Relaxed structures from a DFT study of these cases:
- an O vacancy near the interface of amorphous HfO2 on amorphous InGaZnO4
- an O vacancy with added F near the interface of amorphous HfO2 on amorphous InGaZnO4

They can include metastable forms and reference structures, such as a clean host or a free molecule. Learned potentials proposed many of the starting structures, and made any amorphous part.

A periodic cell (FGa20Hf40In20O159Zn20, charge +1), relaxed in r2SCAN:
260
Lattice="11 0 0 0 11 0 0 0 26.3517" pbc="T T T"
O 7.817 1.045 0.044
O 6.028 8.393 0.104
In 1.703 9.313 0.225
O 5.152 0.076 0.441
O 4.357 5.703 0.438
Ga 0.858 4.34 0.714
O 3.417 8.266 0.668
In 9.478 2.187 0.868
O 10.365 5.604 0.91
Zn 5.223 2.013 0.983
O 0.205 7.97 1.112
O 7.606 9.783 1.53
Zn 6.981 7.545 1.613
O 7.175 5.46 1.698
In 4.823 9.575 1.818
O 0.741 10.304 1.842
In 1.874 1.056 1.907
In 9.689 9.593 1.857
O 0.747 2.855 1.981
O 1.834 5.369 1.988
Zn 7.257 0.606 2.068
O 3.655 2.168 2.189
In 3.627 6.608 2.211
O 6.612 2.44 2.336
Ga 8.982 5.532 2.271
O 8.795 7.485 2.304
Ga 0.644 6.779 2.468
O 9.251 0.864 2.616
O 9.214 3.676 2.648
O 5.346 7.763 2.784
O 3.199 10.461 2.829
Zn 2.958 3.785 2.912
Zn 6.16 4.224 2.855
O 1.978 7.832 3.141
O 5.843 10.877 3.397
O 4.506 4.91 3.476
Ga 1.616 9.627 3.575
Zn 4.23 0.959 3.709
O 10.456 5.948 3.652
Zn 8.135 2.47 3.835
In 0.112 3.866 3.783
O 10.345 9.325 3.924
O 1.24 0.641 4.082
O 7.67 6.012 4.496
In 9.131 7.639 4.518
In 10.21 0.415 4.581
O 2.005 4.008 4.599
In 5.791 7.191 4.744
Ga 6.846 10.399 4.834
O 6.787 3.27 5.044
O 3.682 6.839 4.986
O 7.29 8.668 4.982
O 8.187 0.696 5.205
O 10.218 2.649 5.184
O 3.762 1.761 5.396
O 2.099 9.47 5.44
In 3.641 4.825 5.587
Ga 7.284 4.833 5.854
In 2.047 0.646 6.077
Zn 5.459 2.168 6.074
Ga 3.028 8.05 6.152
O 6.016 0.116 6.334
O 5.655 5.607 6.324
O 9.946 7.567 6.46
O 10.995 10.787 6.488
O 4.78 8.509 6.74
Zn 0.417 8.849 6.741
Ga 10.655 3.094 6.922
Ga 7.793 0.998 7.069
O 0.142 4.806 7.349
O 8.395 4.914 7.322
O 1.842 7.496 7.425
Ga 9.82 6.117 7.539
Ga 4.935 10.178 7.496
O 1.025 1.959 7.608
O 3.282 4.522 7.637
O 6.499 2.244 7.727
O 9.232 2.181 7.746
Zn 5.62 6.999 7.71
O 3.217 10.826 7.726
Zn 1.753 5.685 8.135
O 8.531 10.631 8.062
In 10.454 0.446 8.448
O 7.275 7.277 8.636
O 0.69 9.633 8.832
In 7.796 3.523 8.874
Zn 2.187 2.41 9.019
O 5.838 10.429 9.058
In 7.662 9.186 9.214
Ga 4.276 4.588 9.287
O 4.609 6.494 9.278
O 10.46 6.691 9.251
Ga 2.458 10.099 9.261
Zn 5.63 1.435 9.466
O 4.023 2.714 9.552
O 6.159 4.481 10.01
Ga 0.021 8.347 9.988
O 3.702 8.975 10.007
O 2.481 5.527 10.133
O 9.349 4.029 10.153
O 2.141 0.549 10.318
O 7.343 2.021 10.336
O 10.164 0.981 10.48
In 6.421 6.592 10.54
O 9.408 9.065 10.503
Ga 3.274 7.216 10.572
Ga 9.759 5.723 10.695
O 1.463 2.998 10.791
O 1.46 7.957 11.104
O 6.601 8.803 11.071
Ga 5.037 9.88 11.067
O 5.087 0.716 11.264
O 8.301 6.464 11.412
In 8.303 0.593 11.486
In 10.49 2.916 11.465
Zn 0.75 0.261 11.631
In 3.419 1.886 11.559
Ga 1.887 4.601 11.697
Zn 6.741 3.244 11.82
O 0.035 5.135 11.893
O 4.659 6.753 11.928
O 3.622 3.962 12.083
In 8.675 8.32 12.405
O 0.254 9.854 12.749
O 4.363 9.45 12.757
Ga 4.615 5.205 12.939
O 10.733 1.575 13.032
O 7.51 1.845 12.985
Ga 1.069 8.227 12.986
O 8.378 10.304 13.045
O 2.549 0.993 13.24
O 6.23 4.397 13.245
O 2.042 6.527 13.391
O 10.424 7.345 13.384
O 1.313 3.877 13.539
Zn 5.603 8.243 13.491
O 7.328 7.658 13.801
Zn 3.314 10.32 14.048
Zn 10.072 10.826 13.963
F 9.508 4.417 14.05
Hf 0.229 5.587 14.087
Hf 1.284 2.084 14.377
O 1.949 8.716 14.676
Hf 7.18 1.206 14.808
O 4.34 5.44 14.773
O 5.321 2.262 15.104
Hf 3.049 6.987 15.237
Zn 8.32 7.112 15.285
O 4.732 8.159 15.31
Hf 5.953 4.208 15.379
O 0.627 0.213 15.497
O 8.897 0.441 15.508
O 7.715 2.982 15.612
O 5.936 10.845 15.744
O 10.867 2.807 15.789
O 1.532 5.615 15.816
O 2.658 2.502 15.852
O 10.015 6.097 15.854
O 7.319 5.573 16.029
O 3.272 10.649 15.963
Hf 9.131 4.28 16.279
Hf 4.343 1.249 16.537
Hf 1.435 9.643 16.576
O 7.692 8.409 16.654
Hf 5.815 9.067 16.744
Hf 10.237 1.125 16.797
O 2.456 7.753 17.106
O 10.824 8.265 17.094
O 5.393 4.236 17.34
Hf 1.72 3.369 17.427
Hf 0.602 6.434 17.487
O 10.842 4.34 17.601
O 5.194 7.383 17.892
O 5.708 1.431 18.02
O 10.374 10.527 17.979
O 8.297 4.521 18.061
Hf 6.651 5.95 18.175
Hf 9.053 8.792 18.167
O 0.889 1.825 18.343
O 9.223 2 18.297
O 3.333 2.308 18.294
O 2.246 10.221 18.27
O 2.083 5.158 18.532
O 5.034 9.878 18.503
O 7.881 10.372 18.682
O 8.082 7.156 19.036
Hf 3.527 8.443 18.995
Hf 5.119 3.172 19.138
Hf 9.792 3.817 19.334
O 10.551 6.054 19.311
O 1.592 7.73 19.611
Hf 9.51 0.46 19.709
Hf 2.452 0.768 19.653
Hf 6.205 0.222 19.772
O 5.792 5.166 19.756
O 9.913 8.759 20.038
O 6.742 2.424 20.138
O 4.435 1.212 20.345
Hf 1.363 5.736 20.39
O 0.408 0.14 20.564
O 8.604 4.785 20.594
O 4.193 7.522 20.628
O 2.906 9.874 20.571
O 0.46 3.961 20.661
O 9.612 2.24 20.78
O 4.052 3.789 20.793
Hf 9.21 6.739 20.883
O 8.003 0.211 21.015
Hf 0.739 9.077 21.023
O 2.176 1.931 21.338
O 5.899 9.882 21.422
Hf 4.618 5.657 21.623
Hf 7.446 3.487 21.697
O 0.136 6.981 21.73
O 7.796 7.813 21.808
Hf 0.317 2.215 21.892
O 2.501 5.905 22.011
Hf 4.039 2.292 22.303
O 6.476 5.159 22.302
Hf 4.113 9.184 22.254
Hf 7.825 9.753 22.415
O 2.018 8.662 22.58
O 10.001 9.526 22.558
O 3.958 0.177 22.816
O 6.073 2.376 22.837
O 8.949 5.724 22.885
O 5.033 7.363 23.076
O 4.104 4.258 23.218
O 8.606 2.929 23.257
O 0.549 0.798 23.441
O 0.339 3.392 23.503
Hf 7.214 6.703 23.542
Hf 1.481 6.943 23.477
O 8.465 0.086 24.022
O 7.217 8.726 24.119
O 3.177 2.072 24.247
Hf 9.633 4.424 24.343
Hf 10.343 10.396 24.371
O 6.071 0.272 24.53
O 3.903 9.242 24.498
Hf 7.211 1.999 24.583
O 0.054 6.005 24.622
O 2.915 6.332 24.709
Hf 4.073 0.223 24.85
O 5.853 5.819 24.875
O 0.572 8.609 24.877
Hf 1.152 2.047 25.003
Hf 3.987 4.342 25.191
O 8.438 6.306 25.296
Hf 4.549 7.41 25.323
O 8.203 3.581 25.639
O 5.514 2.995 25.67
Hf 7.231 10.021 25.787
O 10.735 0.801 25.906
O 10.714 3.355 25.916
Hf 10.114 7.261 25.891
O 9.262 9.234 25.906
O 2.238 3.669 25.997
O 2.338 0.386 26.101
Zn 6.924 4.934 26.226

A periodic cell (FGa20Hf40In20O159Zn20, charge +1), relaxed in r2SCAN:
260
Lattice="11 0 0 0 11 0 0 0 26.3517" pbc="T T T"
O 7.896 0.999 0.038
O 6.088 8.359 0.085
In 1.745 9.267 0.256
O 4.45 5.653 0.425
O 5.198 0.058 0.451
Ga 0.885 4.326 0.693
O 3.475 8.23 0.652
In 9.531 2.148 0.869
O 10.368 5.558 0.861
Zn 5.243 1.995 0.981
O 0.229 7.924 1.121
O 7.638 9.756 1.52
Zn 7.003 7.49 1.589
O 7.207 5.42 1.666
In 4.85 9.556 1.813
O 0.749 10.276 1.843
In 1.881 1.032 1.882
O 1.862 5.379 1.944
In 9.708 9.543 1.85
Zn 7.276 0.58 2.046
O 0.783 2.851 1.979
O 3.664 2.144 2.168
Ga 9.013 5.503 2.234
In 3.663 6.586 2.16
O 6.631 2.415 2.333
O 8.809 7.452 2.295
Ga 0.686 6.766 2.494
O 9.255 0.852 2.634
O 9.233 3.651 2.634
Zn 6.185 4.209 2.849
O 5.376 7.74 2.758
O 3.201 10.445 2.81
Zn 2.939 3.764 2.858
O 2.011 7.837 3.137
O 4.507 4.891 3.43
O 5.847 10.856 3.387
O 10.475 5.925 3.636
Ga 1.615 9.628 3.572
Zn 4.227 0.933 3.692
Zn 8.135 2.453 3.829
In 0.102 3.83 3.782
O 10.342 9.299 3.929
O 1.204 0.648 4.073
O 7.669 6.008 4.481
In 9.13 7.615 4.511
In 10.173 0.39 4.584
O 1.998 4.027 4.551
In 5.801 7.209 4.724
Ga 6.826 10.398 4.847
O 6.763 3.284 5.012
O 3.694 6.868 4.961
O 7.293 8.671 4.992
O 8.154 0.698 5.232
O 10.172 2.651 5.191
O 3.72 1.752 5.354
O 2.072 9.504 5.432
In 3.667 4.836 5.484
Ga 7.266 4.838 5.839
Zn 5.401 2.201 6.026
In 1.986 0.693 6.068
Ga 3.004 8.075 6.112
O 5.961 0.128 6.326
O 5.645 5.632 6.29
O 9.893 7.576 6.48
O 10.932 10.78 6.503
O 4.732 8.565 6.726
Zn 0.371 8.859 6.738
Ga 10.559 3.118 6.935
Ga 7.678 1.026 7.083
O 8.333 4.933 7.333
O 0.037 4.834 7.369
O 1.789 7.52 7.366
O 3.258 4.484 7.494
Ga 4.843 10.229 7.492
O 0.937 1.982 7.6
Ga 9.723 6.16 7.597
O 6.369 2.282 7.707
Zn 5.58 7.033 7.662
O 3.125 10.884 7.732
O 9.119 2.223 7.753
Zn 1.718 5.665 7.917
O 8.401 10.684 8.13
In 10.347 0.484 8.437
O 7.185 7.288 8.662
In 7.678 3.564 8.87
O 0.581 9.689 8.904
Zn 1.978 2.386 9.14
Ga 4.205 4.648 9.114
O 4.426 6.582 9.134
O 5.705 10.505 9.075
In 7.495 9.203 9.226
O 10.245 6.741 9.337
Ga 2.352 10.185 9.274
Zn 5.401 1.505 9.464
O 3.814 2.852 9.709
O 6.009 4.589 9.793
O 2.334 5.504 9.901
O 3.557 9.052 10.038
Ga 10.861 8.412 10.055
O 2.132 0.667 10.334
O 7.085 2.082 10.295
O 9.039 4.07 10.372
Ga 3.109 7.238 10.413
O 10.005 1.031 10.453
In 6.222 6.609 10.549
O 9.226 9.138 10.558
O 0.905 2.994 10.694
Ga 9.532 5.771 10.776
O 1.351 7.869 11.024
O 6.398 8.785 11.057
Ga 4.885 9.915 11.119
In 8.145 0.599 11.25
Ga 1.488 4.615 11.246
O 4.985 0.76 11.329
Zn 0.64 0.495 11.532
O 8.088 6.528 11.516
In 3.362 1.984 11.701
O 4.368 6.658 11.748
In 10.025 2.93 11.845
Zn 6.691 3.232 11.86
O 10.875 5.208 11.986
O 2.782 3.976 12.423
In 8.501 8.417 12.452
O 0.277 9.894 12.479
O 8.094 2.17 12.78
O 4.221 9.491 12.823
Ga 4.062 5.232 12.857
Ga 1.096 8.318 12.904
O 7.862 10.484 12.91
O 5.615 4.235 12.985
O 10.825 1.472 13.088
O 10.361 7.565 13.293
O 2.549 1.137 13.382
O 2.022 6.68 13.387
Zn 5.562 8.513 13.643
O 7.213 7.79 13.884
Zn 10.273 10.622 13.893
Hf 0.186 5.848 14.094
O 0.042 3.851 14.243
Zn 3.266 10.468 14.157
Hf 7.407 0.913 14.512
Hf 1.183 2.102 14.568
F 7.787 4.248 14.645
O 4.162 5.538 14.695
O 1.919 8.882 14.68
O 5.736 2.181 14.848
Hf 5.748 4.278 15.197
Hf 3.031 7.187 15.227
Zn 7.985 6.876 15.312
O 8.926 10.672 15.258
O 0.574 0.207 15.447
O 9.636 5.893 15.387
O 4.734 8.295 15.438
O 8.485 2.139 15.708
O 6.098 10.834 15.717
O 2.682 2.674 15.825
O 1.42 5.988 15.784
Hf 9.438 3.978 16.065
O 3.293 10.877 16.062
O 6.577 5.796 16.184
O 0.068 2.452 16.31
Hf 4.622 1.436 16.452
Hf 9.855 0.871 16.612
Hf 1.461 9.77 16.676
O 7.697 8.219 16.808
Hf 5.915 9.116 16.848
O 5.095 3.578 16.98
O 10.876 8.163 17.089
O 2.563 7.883 17.151
O 0.018 4.493 17.463
Hf 1.764 3.248 17.579
O 8.443 4.506 17.706
Hf 0.884 6.519 17.688
O 10.575 10.504 17.914
O 5.86 1.326 18.038
O 5.247 7.463 18.023
Hf 6.805 6.096 18.156
Hf 9.187 8.743 18.166
O 9.346 1.94 18.303
O 3.396 2.096 18.283
O 2.283 10.233 18.381
O 2.219 5.056 18.62
O 5.153 9.889 18.609
O 8.071 10.412 18.55
O 0.97 2.078 18.95
Hf 3.637 8.457 19.048
Hf 5.183 3.07 19.084
O 8.218 7.166 19.119
Hf 9.9 3.795 19.198
O 10.659 6.007 19.334
O 5.778 5.041 19.433
O 1.684 7.626 19.583
Hf 9.689 0.473 19.684
Hf 2.559 0.781 19.738
Hf 6.341 0.215 19.79
O 10.054 8.732 20.017
O 6.837 2.394 20.139
O 4.565 1.201 20.389
O 8.596 4.739 20.355
Hf 1.459 5.661 20.479
O 3.009 9.824 20.635
O 0.501 0.097 20.657
O 4.277 7.471 20.669
O 9.642 2.259 20.776
O 4.151 3.75 20.774
O 0.408 4.025 20.786
Hf 9.323 6.623 20.876
O 8.161 0.113 20.953
Hf 0.815 9.052 21.07
O 2.29 1.93 21.457
O 6.025 9.85 21.462
Hf 4.684 5.593 21.594
Hf 7.65 3.434 21.662
O 0.233 6.942 21.76
O 7.958 7.751 21.822
Hf 0.392 2.213 21.875
O 6.564 5.131 22.148
O 2.599 5.857 22.072
Hf 4.168 2.27 22.325
Hf 4.218 9.152 22.278
Hf 7.94 9.693 22.398
O 2.113 8.622 22.616
O 10.138 9.469 22.571
O 4.057 0.155 22.836
O 6.222 2.374 22.829
O 8.995 5.506 22.759
O 5.134 7.305 23.084
O 4.216 4.225 23.209
O 8.751 2.821 23.272
O 0.609 0.775 23.45
O 0.45 3.357 23.517
Hf 7.277 6.632 23.493
Hf 1.563 6.918 23.509
O 8.544 0.026 24.007
O 7.292 8.669 24.097
O 3.302 2.065 24.303
Hf 9.707 4.372 24.34
Hf 10.43 10.367 24.378
O 6.145 0.25 24.546
O 4.01 9.196 24.491
Hf 7.321 1.95 24.564
O 0.12 5.963 24.608
O 2.994 6.28 24.73
O 5.941 5.758 24.844
Hf 4.145 0.18 24.865
O 0.641 8.564 24.896
Hf 1.224 2.016 24.995
Hf 4.031 4.292 25.18
O 8.537 6.259 25.168
Hf 4.648 7.356 25.295
O 8.266 3.546 25.624
O 5.604 3.009 25.705
Hf 7.3 9.971 25.767
O 10.812 0.764 25.921
O 10.77 3.3 25.909
Hf 10.166 7.22 25.867
O 9.321 9.193 25.905
O 2.284 3.647 26.006
O 2.395 0.322 26.097
Zn 6.883 4.782 26.233

A periodic cell (FGa20Hf40In20O159Zn20, charge +1), relaxed in HSE06:
260
Lattice="11 0 0 0 11 0 0 0 26.3517" pbc="T T T"
O 7.812 1.059 0.044
O 6.026 8.413 0.106
In 1.693 9.322 0.234
O 5.147 0.083 0.449
O 4.348 5.726 0.428
Ga 0.861 4.34 0.719
O 3.409 8.286 0.658
In 9.467 2.182 0.859
O 10.38 5.618 0.901
Zn 5.224 2.017 0.989
O 0.186 7.987 1.116
O 7.642 9.789 1.512
Zn 6.978 7.536 1.602
O 7.183 5.453 1.687
In 4.821 9.576 1.807
O 0.742 10.309 1.85
In 1.877 1.054 1.916
In 9.696 9.578 1.865
O 0.796 2.874 2.003
O 1.839 5.39 1.97
Zn 7.261 0.6 2.072
O 3.651 2.161 2.196
In 3.622 6.619 2.192
Ga 8.991 5.529 2.253
O 8.788 7.473 2.308
O 6.604 2.437 2.354
Ga 0.64 6.781 2.456
O 9.247 0.894 2.627
O 9.233 3.681 2.631
O 5.337 7.764 2.767
O 3.207 10.46 2.817
Zn 2.949 3.789 2.902
Zn 6.163 4.232 2.854
O 1.974 7.837 3.121
O 5.857 10.857 3.397
O 4.5 4.922 3.463
O 10.462 5.942 3.637
Ga 1.641 9.63 3.566
Zn 4.244 0.951 3.703
Zn 8.15 2.472 3.825
In 0.115 3.871 3.786
O 10.301 9.323 3.922
O 1.239 0.618 4.087
O 7.666 5.999 4.492
In 9.115 7.627 4.51
In 10.213 0.401 4.58
O 2.007 4.029 4.593
In 5.795 7.176 4.715
Ga 6.852 10.384 4.84
O 3.696 6.864 4.978
O 7.275 8.648 4.973
O 6.806 3.258 5.061
O 8.201 0.664 5.22
O 10.236 2.641 5.175
O 3.774 1.711 5.406
O 2.099 9.463 5.428
In 3.63 4.864 5.564
Ga 7.281 4.831 5.857
In 2.051 0.623 6.074
Zn 5.475 2.147 6.079
Ga 3.036 8.061 6.153
O 6.031 0.1 6.341
O 5.657 5.62 6.297
O 9.944 7.531 6.437
O 10.997 10.769 6.486
Zn 0.409 8.826 6.718
O 4.77 8.517 6.753
Ga 10.665 3.066 6.918
Ga 7.807 0.977 7.074
O 0.142 4.779 7.342
O 8.386 4.904 7.327
O 1.836 7.48 7.395
Ga 9.826 6.09 7.525
Ga 4.941 10.178 7.503
O 1.031 1.932 7.6
O 3.307 4.54 7.603
O 6.521 2.216 7.743
O 9.244 2.163 7.746
Zn 5.614 7.001 7.698
O 3.217 10.808 7.725
Zn 1.76 5.669 8.115
O 8.536 10.62 8.082
In 10.455 0.42 8.44
O 7.256 7.292 8.635
O 0.697 9.622 8.838
In 7.798 3.505 8.881
Zn 2.194 2.355 9.024
O 5.845 10.421 9.061
O 10.454 6.665 9.239
In 7.665 9.178 9.227
Ga 4.285 4.583 9.256
O 4.603 6.492 9.268
Ga 2.462 10.088 9.261
Zn 5.644 1.431 9.48
O 4.022 2.718 9.544
O 6.158 4.485 9.957
Ga 0.031 8.316 9.97
O 3.695 8.971 10.023
O 2.489 5.513 10.123
O 9.35 4.01 10.154
O 2.149 0.547 10.305
O 7.354 2.026 10.381
O 10.165 0.97 10.47
In 6.416 6.581 10.515
O 9.42 9.018 10.488
Ga 3.283 7.2 10.564
Ga 9.756 5.705 10.686
O 1.469 2.987 10.785
O 1.464 7.932 11.089
O 6.6 8.794 11.064
Ga 5.041 9.872 11.069
O 5.066 0.709 11.253
In 10.509 2.905 11.436
O 8.29 6.441 11.389
In 8.329 0.602 11.518
Zn 0.751 0.263 11.617
In 3.42 1.888 11.552
Ga 1.889 4.59 11.678
Zn 6.745 3.205 11.869
O 0.039 5.119 11.879
O 4.665 6.729 11.912
O 3.612 3.949 12.093
In 8.677 8.285 12.38
O 4.382 9.453 12.763
O 0.33 9.867 12.765
Ga 4.611 5.194 12.934
O 10.727 1.589 13.019
O 7.462 1.773 13.026
Ga 1.079 8.217 12.969
O 8.456 10.262 13.002
O 2.553 1.015 13.234
O 6.216 4.377 13.255
O 2.045 6.531 13.393
O 10.435 7.341 13.351
O 1.31 3.883 13.539
Zn 5.616 8.248 13.503
O 7.344 7.663 13.793
Zn 3.302 10.329 14.027
Zn 10.095 10.813 13.963
F 9.515 4.421 14.061
Hf 0.237 5.593 14.075
Hf 1.277 2.091 14.37
O 1.954 8.706 14.681
O 4.345 5.45 14.765
Hf 7.166 1.224 14.872
O 5.314 2.281 15.155
Hf 3.05 6.992 15.239
Zn 8.309 7.131 15.297
O 4.74 8.156 15.321
Hf 5.946 4.224 15.397
O 0.616 0.209 15.502
O 8.901 0.459 15.51
O 7.709 3.012 15.623
O 10.883 2.809 15.804
O 1.531 5.629 15.813
O 10.021 6.11 15.846
O 5.924 10.855 15.773
O 2.644 2.497 15.856
O 3.264 10.655 15.949
O 7.317 5.587 16.044
Hf 9.127 4.305 16.282
Hf 4.323 1.25 16.558
Hf 1.456 9.641 16.565
O 7.694 8.432 16.664
Hf 10.244 1.129 16.807
Hf 5.811 9.066 16.761
O 2.459 7.758 17.109
O 10.828 8.278 17.107
Hf 1.702 3.37 17.422
O 5.398 4.259 17.358
Hf 0.598 6.441 17.482
O 10.832 4.352 17.599
O 5.204 7.393 17.906
O 5.694 1.438 18.035
O 10.349 10.539 17.997
O 8.299 4.533 18.065
Hf 6.649 5.949 18.196
Hf 9.053 8.803 18.179
O 0.884 1.827 18.341
O 9.225 2.008 18.303
O 3.323 2.317 18.293
O 2.251 10.23 18.266
O 2.064 5.162 18.527
O 5.024 9.885 18.508
O 7.872 10.376 18.703
O 8.084 7.164 19.043
Hf 3.52 8.454 19.008
Hf 5.109 3.174 19.149
Hf 9.789 3.823 19.337
O 10.549 6.058 19.315
O 1.59 7.733 19.615
Hf 9.498 0.471 19.717
Hf 2.441 0.772 19.659
Hf 6.198 0.229 19.782
O 5.785 5.167 19.772
O 9.909 8.762 20.048
O 6.727 2.429 20.153
O 4.42 1.219 20.348
Hf 1.352 5.743 20.386
O 0.404 0.148 20.567
O 8.6 4.788 20.594
O 4.184 7.531 20.638
O 2.894 9.879 20.573
O 0.454 3.966 20.662
O 9.615 2.247 20.782
O 4.053 3.791 20.804
Hf 9.207 6.743 20.882
O 7.995 0.22 21.024
Hf 0.733 9.08 21.026
O 2.171 1.937 21.342
O 5.897 9.888 21.426
Hf 4.609 5.662 21.636
Hf 7.431 3.506 21.703
O 0.135 6.99 21.728
O 7.803 7.819 21.818
Hf 0.314 2.221 21.895
O 2.491 5.907 22.007
Hf 4.033 2.294 22.308
O 6.467 5.174 22.31
Hf 4.112 9.188 22.256
Hf 7.824 9.759 22.418
O 2.014 8.666 22.579
O 9.998 9.536 22.565
O 3.96 0.183 22.822
O 6.066 2.391 22.847
O 8.942 5.722 22.883
O 5.029 7.371 23.076
O 4.095 4.261 23.222
O 8.589 2.945 23.258
O 0.54 0.81 23.446
O 0.325 3.39 23.513
Hf 7.215 6.711 23.543
Hf 1.483 6.948 23.471
O 8.457 0.086 24.029
O 7.209 8.735 24.117
O 3.172 2.068 24.254
Hf 9.631 4.432 24.344
Hf 10.34 10.402 24.375
O 6.066 0.29 24.544
O 3.908 9.249 24.488
Hf 7.201 2.013 24.585
O 0.055 6.014 24.611
O 2.921 6.343 24.701
Hf 4.068 0.224 24.853
O 5.854 5.84 24.878
O 0.579 8.619 24.887
Hf 1.147 2.052 25.007
Hf 3.976 4.365 25.189
O 8.45 6.308 25.286
Hf 4.55 7.426 25.321
O 8.207 3.582 25.634
O 5.512 3.03 25.687
Hf 7.241 10.032 25.782
O 10.73 0.806 25.907
O 10.71 3.353 25.935
Hf 10.119 7.269 25.881
O 9.265 9.231 25.886
O 2.231 3.68 25.986
O 2.33 0.382 26.107
Zn 6.912 4.918 26.218
